Relaxed structures from a DFT study of ZnEt2 adsorbed on hydroxylated α-Al2O3(0001), with 15.3 bridging OH per nm²

They can include metastable forms and reference structures, such as a clean host or a free molecule. Learned potentials proposed many of the starting structures, and made any amorphous part.

A slab (Al49C4H31O84Zn), relaxed in r2SCAN+rVV10 with the first 35 atoms held:
169
Lattice="12.5758 0 0 -6.2879 10.891 0 0 0 31" pbc="T T F"
Al 0.001 0 5
Al 8.085 1.556 5
Al 3.594 3.112 5
Al -0.897 4.668 5
Al 7.187 6.224 5
Al 2.696 7.78 5
Al -1.796 9.335 5
O 11.002 0.59 5.137
O 1.299 1.069 5.137
O 3.871 1.453 5.137
O 6.511 2.146 5.137
O 9.383 2.625 5.137
O -0.621 3.009 5.137
O 2.019 3.702 5.137
O 4.892 4.181 5.137
O 7.464 4.565 5.137
O -2.472 5.258 5.137
O 0.401 5.737 5.137
O 2.972 6.121 5.137
O 5.612 6.814 5.137
O -4.091 7.293 5.137
O -1.519 7.677 5.137
O 1.121 8.369 5.137
O 3.994 8.848 5.137
O 6.565 9.233 5.137
O -3.37 9.925 5.137
O -0.498 10.404 5.137
O 2.074 10.789 5.137
Al 5.391 1.038 6.002
Al 0.899 2.594 6.002
Al 8.984 4.149 6.002
Al 4.492 5.705 6.002
Al 0.001 7.261 6.002
Al -4.49 8.817 6.002
Al 3.594 10.373 6.002
Al 2.695 0.519 6.28
Al 10.78 2.075 6.282
Al 6.289 3.631 6.281
Al 1.797 5.186 6.281
Al -2.694 6.742 6.282
Al 5.392 8.299 6.281
Al 0.898 9.855 6.28
O 4.275 0.066 7.277
O 6.791 0.559 7.278
O 9.596 0.932 7.282
O -0.217 1.621 7.281
O 2.297 2.115 7.277
O 5.106 2.489 7.278
O 7.869 3.177 7.281
O 10.382 3.67 7.279
O 0.615 4.046 7.28
O 3.377 4.733 7.28
O 5.891 5.226 7.277
O 8.7 5.6 7.279
O -1.113 6.288 7.281
O 1.399 6.785 7.28
O 4.209 7.157 7.278
O 6.971 7.844 7.28
O -3.092 8.338 7.276
O -0.281 8.711 7.281
O 2.477 9.401 7.281
O 4.991 9.894 7.279
O -4.776 10.268 7.278
Al 2.698 7.779 8.143
Al -1.798 9.335 8.148
Al 8.085 1.556 8.153
Al 3.594 3.11 8.15
Al -0.897 4.666 8.153
Al 7.189 6.222 8.153
Al -6.285 10.889 8.153
Al 5.386 1.041 8.609
Al 0.896 2.592 8.612
Al 8.982 4.149 8.614
Al 4.493 5.703 8.61
Al -0.003 7.264 8.613
Al -4.495 8.816 8.613
Al 3.593 10.375 8.61
O 8.362 0.111 9.474
O 11.185 0.479 9.469
O 1.112 0.963 9.466
O 3.868 1.676 9.462
O 6.698 2.033 9.464
O 9.198 2.516 9.469
O -0.62 3.235 9.466
O 2.202 3.589 9.467
O 4.706 4.073 9.464
O 7.463 4.786 9.465
O -2.286 5.145 9.469
O 0.218 5.638 9.471
O 2.966 6.34 9.457
O 5.799 6.7 9.463
O 8.3 7.186 9.466
O -1.524 7.898 9.459
O 1.311 8.259 9.482
O 3.803 8.745 9.467
O 6.562 9.456 9.463
O -3.188 9.812 9.464
O -0.689 10.299 9.452
Al 2.696 0.514 10.389
Al 10.784 2.074 10.392
Al 6.291 3.627 10.391
Al 1.797 5.181 10.385
Al -2.694 6.741 10.393
Al 5.397 8.294 10.392
Al 0.88 9.858 10.375
Al 12.555 0.018 10.726
Al 8.066 1.574 10.728
Al 3.571 3.127 10.72
Al -0.919 4.69 10.726
Al 7.166 6.243 10.725
Al 2.691 7.778 10.703
Al -1.818 9.351 10.718
O 4.226 7.319 11.546
O -0.265 8.88 11.546
O 6.927 0.44 11.578
H 4.82 0.604 11.635
O 9.605 1.095 11.576
O -0.421 1.541 11.628
O 2.444 1.999 11.606
O 5.111 2.655 11.569
O 7.66 3.092 11.631
O -2.042 3.554 11.612
O 0.625 4.226 11.574
O 3.177 4.657 11.616
O 6.034 5.111 11.603
H 3.94 5.261 11.626
O 8.706 5.766 11.57
O -1.321 6.21 11.628
O 6.766 7.766 11.624
O -2.941 8.226 11.608
O 5.128 9.782 11.599
H 3.076 9.934 11.624
O -4.768 10.432 11.565
O -2.217 10.875 11.62
H 0.336 2.15 11.655
H 8.408 3.712 11.66
O 1.58 6.68 11.655
H -0.577 6.834 11.658
H 7.518 8.382 11.651
O 2.314 9.32 11.666
H 2.821 1.722 12.444
H -1.654 3.277 12.445
H 2.039 6.327 12.424
H 7.149 0.202 12.482
H 9.764 1.367 12.48
H 5.274 2.909 12.477
H 0.78 4.496 12.48
H 6.396 4.849 12.452
H 8.873 6.02 12.477
H 4.349 7.56 12.466
H -2.571 7.968 12.456
H -0.127 9.147 12.462
H 5.465 9.505 12.455
H -4.596 10.662 12.478
Zn 2.035 8.929 13.772
H 3.551 5.992 13.87
H -0.342 10.271 13.903
H -0.855 7.728 14.034
H 4.588 8.319 14.115
C 0.278 9.566 14.472
C 3.626 8.076 14.588
C 3.528 6.557 14.807
C -0.589 8.362 14.887
H 2.599 6.288 15.316
H 4.349 6.168 15.42
H -1.523 8.664 15.375
H 0.552 10.126 15.375
H -0.056 7.716 15.59
H 3.698 8.559 15.571

A slab (Al49C4H31O84Zn), relaxed in r2SCAN+rVV10 with the first 35 atoms held:
169
Lattice="12.5758 0 0 -6.2879 10.891 0 0 0 31" pbc="T T F"
Al 0.001 0 5
Al 8.085 1.556 5
Al 3.594 3.112 5
Al -0.897 4.668 5
Al 7.187 6.224 5
Al 2.696 7.78 5
Al -1.796 9.335 5
O 11.002 0.59 5.137
O 1.299 1.069 5.137
O 3.871 1.453 5.137
O 6.511 2.146 5.137
O 9.383 2.625 5.137
O -0.621 3.009 5.137
O 2.019 3.702 5.137
O 4.892 4.181 5.137
O 7.464 4.565 5.137
O -2.472 5.258 5.137
O 0.401 5.737 5.137
O 2.972 6.121 5.137
O 5.612 6.814 5.137
O -4.091 7.293 5.137
O -1.519 7.677 5.137
O 1.121 8.369 5.137
O 3.994 8.848 5.137
O 6.565 9.233 5.137
O -3.37 9.925 5.137
O -0.498 10.404 5.137
O 2.074 10.789 5.137
Al 5.391 1.038 6.002
Al 0.899 2.594 6.002
Al 8.984 4.149 6.002
Al 4.492 5.705 6.002
Al 0.001 7.261 6.002
Al -4.49 8.817 6.002
Al 3.594 10.373 6.002
Al 2.697 0.519 6.28
Al 10.779 2.075 6.28
Al 6.288 3.631 6.281
Al 1.798 5.187 6.282
Al -2.694 6.743 6.281
Al 5.39 8.298 6.281
Al 0.899 9.854 6.281
O 4.276 0.065 7.28
O 6.79 0.558 7.277
O 9.599 0.932 7.281
O -0.217 1.621 7.281
O 2.296 2.115 7.279
O 5.106 2.489 7.278
O 7.867 3.178 7.277
O 10.383 3.67 7.277
O 0.614 4.044 7.28
O 3.376 4.733 7.281
O 5.89 5.227 7.278
O 8.699 5.601 7.278
O -1.113 6.289 7.279
O 1.4 6.782 7.28
O 4.208 7.157 7.28
O 6.97 7.845 7.28
O -3.092 8.338 7.277
O -0.282 8.711 7.279
O 2.48 9.401 7.282
O 4.991 9.897 7.28
O -4.774 10.269 7.278
Al 0.003 -0.001 8.144
Al 8.084 1.556 8.148
Al 3.596 3.11 8.153
Al -0.898 4.668 8.151
Al 7.186 6.222 8.152
Al 2.696 7.778 8.154
Al -1.794 9.333 8.152
Al 5.386 1.036 8.612
Al 0.898 2.595 8.609
Al 8.979 4.154 8.609
Al 4.489 5.705 8.613
Al -0.001 7.26 8.614
Al -4.491 8.815 8.611
Al 3.59 10.374 8.614
O 8.362 0.12 9.466
O 11.186 0.483 9.485
O 1.108 0.965 9.468
O 3.867 1.676 9.463
O 6.693 2.032 9.465
O 9.19 2.518 9.453
O -0.62 3.223 9.469
O 2.202 3.589 9.47
O 4.705 4.074 9.466
O 7.461 4.788 9.463
O -2.285 5.147 9.46
O 0.216 5.628 9.468
O 2.972 6.345 9.466
O 5.795 6.701 9.468
O 8.299 7.186 9.466
O -1.52 7.898 9.464
O 1.306 8.257 9.47
O 3.809 8.747 9.47
O 6.557 9.454 9.454
O -3.182 9.812 9.46
O -0.682 10.298 9.466
Al 2.703 0.514 10.389
Al 10.76 2.082 10.376
Al 6.288 3.628 10.388
Al 1.801 5.184 10.392
Al -2.692 6.739 10.389
Al 5.389 8.295 10.389
Al 0.9 9.851 10.392
Al 12.57 0.001 10.705
Al 8.06 1.572 10.717
Al 3.571 3.129 10.727
Al -0.916 4.686 10.723
Al 7.164 6.243 10.724
Al 2.673 7.8 10.727
Al -1.817 9.354 10.723
O -4.755 10.427 11.535
O 6.939 0.444 11.61
O 9.606 1.118 11.584
O 2.436 2 11.604
H 0.375 2.165 11.614
O 5.113 2.653 11.566
O 7.664 3.097 11.62
O 10.518 3.554 11.563
H 8.412 3.719 11.631
O 0.621 4.204 11.574
O 3.171 4.651 11.629
O 6.037 5.111 11.607
O 8.705 5.766 11.568
O -1.322 6.203 11.629
O 1.548 6.664 11.611
O 4.216 7.333 11.573
O 6.765 7.769 11.623
O -2.946 8.222 11.604
H 7.523 8.378 11.641
O -0.277 8.877 11.569
O 2.271 9.32 11.632
O 5.158 9.792 11.629
O -2.217 10.876 11.624
H 4.824 0.6 11.652
O -0.383 1.545 11.658
H 3.927 5.263 11.655
H -0.573 6.822 11.659
H 3.02 9.938 11.669
H 7.324 0.17 12.445
H 2.786 1.709 12.45
H 6.417 4.833 12.444
H 1.932 6.386 12.446
H -2.578 7.954 12.449
H 5.578 9.49 12.44
H 9.692 1.474 12.476
H 5.283 2.889 12.477
H -1.835 3.317 12.468
H 0.774 4.468 12.482
H 8.876 6.009 12.477
H 4.381 7.59 12.48
H -0.111 9.128 12.477
H -4.6 10.596 12.466
Zn -0.701 1.263 13.774
H 9.546 2.665 13.959
H -1.251 4.485 14.035
H -5.672 9.922 14.083
H 1.67 0.414 14.268
C 0.664 0.041 14.514
C 10.485 2.495 14.501
C -1.496 3.86 14.901
H 10.174 1.976 15.416
H -0.573 3.742 15.476
H -2.182 4.447 15.52
C -5.739 10.821 16.041
H 5.866 10.416 16.337
H 0.639 0.907 16.521
H -4.972 10.174 16.479

A slab (Al49C4H31O84Zn), relaxed in r2SCAN+rVV10 with the first 35 atoms held:
169
Lattice="12.5758 0 0 -6.2879 10.891 0 0 0 31" pbc="T T F"
Al 0.001 0 5
Al 8.085 1.556 5
Al 3.594 3.112 5
Al -0.897 4.668 5
Al 7.187 6.224 5
Al 2.696 7.78 5
Al -1.796 9.335 5
O 11.002 0.59 5.137
O 1.299 1.069 5.137
O 3.871 1.453 5.137
O 6.511 2.146 5.137
O 9.383 2.625 5.137
O -0.621 3.009 5.137
O 2.019 3.702 5.137
O 4.892 4.181 5.137
O 7.464 4.565 5.137
O -2.472 5.258 5.137
O 0.401 5.737 5.137
O 2.972 6.121 5.137
O 5.612 6.814 5.137
O -4.091 7.293 5.137
O -1.519 7.677 5.137
O 1.121 8.369 5.137
O 3.994 8.848 5.137
O 6.565 9.233 5.137
O -3.37 9.925 5.137
O -0.498 10.404 5.137
O 2.074 10.789 5.137
Al 5.391 1.038 6.002
Al 0.899 2.594 6.002
Al 8.984 4.149 6.002
Al 4.492 5.705 6.002
Al 0.001 7.261 6.002
Al -4.49 8.817 6.002
Al 3.594 10.373 6.002
Al 2.696 0.519 6.281
Al 10.78 2.075 6.281
Al 6.29 3.631 6.281
Al 1.797 5.188 6.28
Al -2.695 6.742 6.28
Al 5.391 8.299 6.282
Al 0.899 9.854 6.28
O 4.276 0.066 7.28
O 6.789 0.558 7.277
O 9.599 0.932 7.279
O -0.215 1.621 7.281
O 2.297 2.118 7.28
O 5.107 2.49 7.278
O 7.869 3.177 7.279
O 10.382 3.671 7.276
O 0.617 4.044 7.281
O 3.376 4.733 7.281
O 5.889 5.227 7.279
O 8.698 5.601 7.278
O -1.115 6.29 7.277
O 1.401 6.782 7.278
O 4.206 7.155 7.282
O 6.97 7.845 7.282
O -3.093 8.339 7.278
O -0.284 8.712 7.278
O 2.48 9.4 7.28
O 4.993 9.893 7.28
O -4.775 10.269 7.28
Al 3.596 3.111 8.144
Al -0.9 4.667 8.147
Al 0.001 -0.001 8.153
Al 8.087 1.554 8.152
Al 7.189 6.222 8.153
Al 2.695 7.78 8.153
Al -1.796 9.334 8.152
Al 5.391 1.036 8.61
Al 0.895 2.596 8.614
Al 8.98 4.149 8.612
Al 4.491 5.707 8.611
Al -0.004 7.265 8.609
Al -4.494 8.816 8.613
Al 3.592 10.372 8.614
O 8.362 0.118 9.465
O 11.188 0.478 9.47
O 1.115 0.97 9.472
O 3.863 1.673 9.455
O 6.699 2.033 9.459
O 9.199 2.519 9.465
O -0.625 3.231 9.46
O 2.208 3.592 9.484
O 4.701 4.078 9.469
O 7.461 4.789 9.463
O -2.29 5.146 9.463
O 0.209 5.632 9.452
O 2.972 6.334 9.475
O 5.795 6.702 9.47
O 8.298 7.187 9.466
O -1.522 7.9 9.463
O 1.308 8.257 9.464
O 3.809 8.739 9.469
O 6.566 9.458 9.467
O -3.188 9.813 9.469
O -0.684 10.298 9.466
Al 2.695 0.515 10.387
Al 10.78 2.074 10.393
Al 6.297 3.627 10.389
Al 1.777 5.19 10.377
Al -2.695 6.739 10.389
Al 5.395 8.297 10.392
Al 0.901 9.85 10.39
Al 12.554 0.023 10.726
Al 8.065 1.575 10.723
Al 3.591 3.112 10.705
Al -0.922 4.684 10.716
Al 7.164 6.241 10.727
Al 2.677 7.797 10.727
Al -1.819 9.353 10.723
O 5.131 2.648 11.534
O 6.936 0.444 11.605
H 4.835 0.595 11.635
O 9.604 1.098 11.569
O -0.425 1.543 11.63
O 2.478 2.012 11.649
O 7.665 3.098 11.623
O -2.046 3.558 11.606
O 0.627 4.217 11.554
O 6.028 5.112 11.602
H 3.967 5.264 11.642
O 8.706 5.765 11.566
O -1.319 6.208 11.62
O 1.539 6.664 11.578
H -0.571 6.828 11.634
O 4.216 7.317 11.576
O 6.765 7.764 11.629
O -2.946 8.223 11.607
O -0.278 8.878 11.569
O 2.271 9.316 11.631
O 5.143 9.778 11.612
O -4.766 10.449 11.574
O -2.215 10.88 11.622
H 0.319 2.167 11.665
H 8.419 3.712 11.65
O 3.205 4.648 11.67
H 7.522 8.374 11.656
H 3.02 9.935 11.658
H 7.307 0.176 12.448
H 2.934 1.672 12.426
H 6.375 4.824 12.45
H -2.568 7.944 12.444
H 5.531 9.501 12.445
H 9.773 1.349 12.477
H 5.29 2.819 12.463
H -1.679 3.303 12.455
H 0.746 4.512 12.464
H 8.879 5.996 12.478
H 1.763 6.429 12.481
H 4.374 7.589 12.48
H -0.114 9.132 12.477
H -4.61 10.718 12.479
Zn 2.842 4.22 13.762
H 0.547 5.702 13.895
H 4.405 2.182 14.15
H -0.084 3.196 14.106
H 5.322 3.674 14.201
C 4.371 3.219 14.515
C 1.144 4.985 14.475
C 0.226 3.839 14.938
H -0.684 4.2 15.429
H 1.462 5.556 15.356
H 0.736 3.185 15.649
C 4.326 3.195 16.049
H 3.418 2.708 16.412
H 5.176 2.663 16.491
H 4.328 4.205 16.466

A slab (Al49C4H31O84Zn), relaxed in r2SCAN+rVV10 with the first 35 atoms held:
169
Lattice="12.5758 0 0 -6.2879 10.891 0 0 0 31" pbc="T T F"
Al 0.001 0 5
Al 8.085 1.556 5
Al 3.594 3.112 5
Al -0.897 4.668 5
Al 7.187 6.224 5
Al 2.696 7.78 5
Al -1.796 9.335 5
O 11.002 0.59 5.137
O 1.299 1.069 5.137
O 3.871 1.453 5.137
O 6.511 2.146 5.137
O 9.383 2.625 5.137
O -0.621 3.009 5.137
O 2.019 3.702 5.137
O 4.892 4.181 5.137
O 7.464 4.565 5.137
O -2.472 5.258 5.137
O 0.401 5.737 5.137
O 2.972 6.121 5.137
O 5.612 6.814 5.137
O -4.091 7.293 5.137
O -1.519 7.677 5.137
O 1.121 8.369 5.137
O 3.994 8.848 5.137
O 6.565 9.233 5.137
O -3.37 9.925 5.137
O -0.498 10.404 5.137
O 2.074 10.789 5.137
Al 5.391 1.038 6.002
Al 0.899 2.594 6.002
Al 8.984 4.149 6.002
Al 4.492 5.705 6.002
Al 0.001 7.261 6.002
Al -4.49 8.817 6.002
Al 3.594 10.373 6.002
Al 2.694 0.521 6.281
Al 10.781 2.075 6.281
Al 6.289 3.631 6.28
Al 1.797 5.187 6.281
Al -2.694 6.741 6.281
Al 5.39 8.298 6.281
Al 0.9 9.854 6.28
O 4.274 0.066 7.28
O 6.79 0.558 7.277
O 9.601 0.93 7.279
O -0.216 1.623 7.281
O 2.297 2.115 7.276
O 5.108 2.49 7.276
O 7.871 3.175 7.281
O 10.382 3.672 7.278
O 0.613 4.047 7.277
O 3.379 4.735 7.277
O 5.891 5.226 7.276
O 8.698 5.601 7.279
O -1.117 6.292 7.283
O 1.397 6.783 7.278
O 4.208 7.156 7.279
O 6.97 7.845 7.282
O -3.094 8.34 7.283
O -0.286 8.713 7.279
O 2.481 9.399 7.281
O 4.997 9.891 7.282
O -4.777 10.266 7.281
Al 3.594 3.113 8.149
Al 7.185 6.221 8.147
Al -1.796 9.338 8.146
Al 0.002 0.003 8.155
Al 8.091 1.551 8.151
Al -0.897 4.667 8.154
Al 2.695 7.776 8.152
Al 5.392 1.042 8.607
Al 0.897 2.599 8.615
Al 8.982 4.143 8.611
Al 4.485 5.704 8.611
Al -0.006 7.265 8.614
Al -4.493 8.818 8.609
Al 3.597 10.368 8.614
O 8.365 0.116 9.463
O 11.195 0.465 9.469
O 1.115 0.957 9.462
O 3.876 1.688 9.45
O 6.702 2.026 9.464
O 9.205 2.514 9.467
O -0.622 3.237 9.464
O 2.205 3.606 9.452
O 4.711 4.076 9.464
O 7.459 4.777 9.461
O -2.294 5.147 9.467
O 0.205 5.638 9.469
O 2.967 6.346 9.462
O 5.793 6.694 9.467
O 8.287 7.185 9.469
O -1.534 7.91 9.467
O 1.303 8.259 9.467
O 3.812 8.741 9.471
O 6.578 9.442 9.488
O -3.199 9.83 9.48
O -0.681 10.3 9.46
Al 2.71 0.566 10.388
Al 10.794 2.067 10.389
Al 6.291 3.606 10.39
Al 1.791 5.189 10.391
Al -2.708 6.745 10.378
Al 5.391 8.286 10.396
Al 0.905 9.851 10.39
Al 0.002 0.004 10.729
Al 8.076 1.566 10.723
Al 3.582 3.154 10.72
Al -0.932 4.701 10.73
Al 7.145 6.196 10.714
Al 2.672 7.798 10.724
Al -1.804 9.377 10.707
O 2.424 2.037 11.529
O 6.941 0.439 11.604
O 9.617 1.09 11.57
O -0.407 1.534 11.601
H 0.343 2.152 11.632
O 5.112 2.638 11.559
O 7.669 3.084 11.626
O -2.042 3.553 11.616
H 8.426 3.692 11.649
O 0.608 4.231 11.573
O 3.166 4.663 11.626
O 6.027 5.075 11.604
O 8.701 5.781 11.56
O -1.354 6.237 11.619
O 1.539 6.675 11.605
O 4.211 7.318 11.569
O -3.02 8.29 11.583
O -0.288 8.874 11.565
O 2.271 9.318 11.629
O 5.173 9.764 11.622
O -2.214 10.889 11.617
H 4.811 0.63 11.666
H 3.911 5.287 11.656
H -0.603 6.854 11.656
O 6.728 7.688 11.659
H 7.568 8.151 11.74
H -4.315 9.661 11.703
H 3.017 9.941 11.658
O -4.742 10.533 11.688
H 7.308 0.163 12.447
H 6.397 4.811 12.449
H 1.908 6.398 12.447
H 9.778 1.347 12.478
H 2.531 1.81 12.456
H 5.27 2.864 12.474
H -1.655 3.279 12.452
H 0.776 4.467 12.486
H 8.899 5.947 12.482
H 4.38 7.558 12.48
H -2.714 8.057 12.465
H -0.117 9.099 12.479
H 5.543 9.494 12.466
H 1.318 2.538 13.715
H -4.372 8.264 13.84
H -1.917 9.237 13.92
Zn -4.512 10.838 13.973
H 11.679 1.394 14.117
C 1.22 1.766 14.482
C -4.014 9.024 14.542
C -2.501 8.886 14.778
C -0.248 1.71 14.94
H -2.188 7.857 14.997
H 1.846 2.093 15.321
H -0.614 2.681 15.296
H -4.536 8.806 15.481
H -2.18 9.498 15.624
H -0.394 1.001 15.759

The free adsorbate (C4H10Zn), relaxed in r2SCAN+rVV10:
15
C4H10Zn
Zn 0.291 0.685 -0.08
C 2.106 -1.605 0.047
C 2.065 -0.074 -0.044
H 3.132 -1.985 0.062
H 1.616 -1.972 0.951
H 1.604 -2.076 -0.801
H 2.599 0.26 -0.941
H 2.61 0.364 0.799
C -2.615 0.407 0.093
C -1.489 1.429 -0.113
H -2.531 -0.102 1.055
H -3.602 0.879 0.066
H -2.609 -0.366 -0.679
H -1.627 1.948 -1.068
H -1.55 2.209 0.654
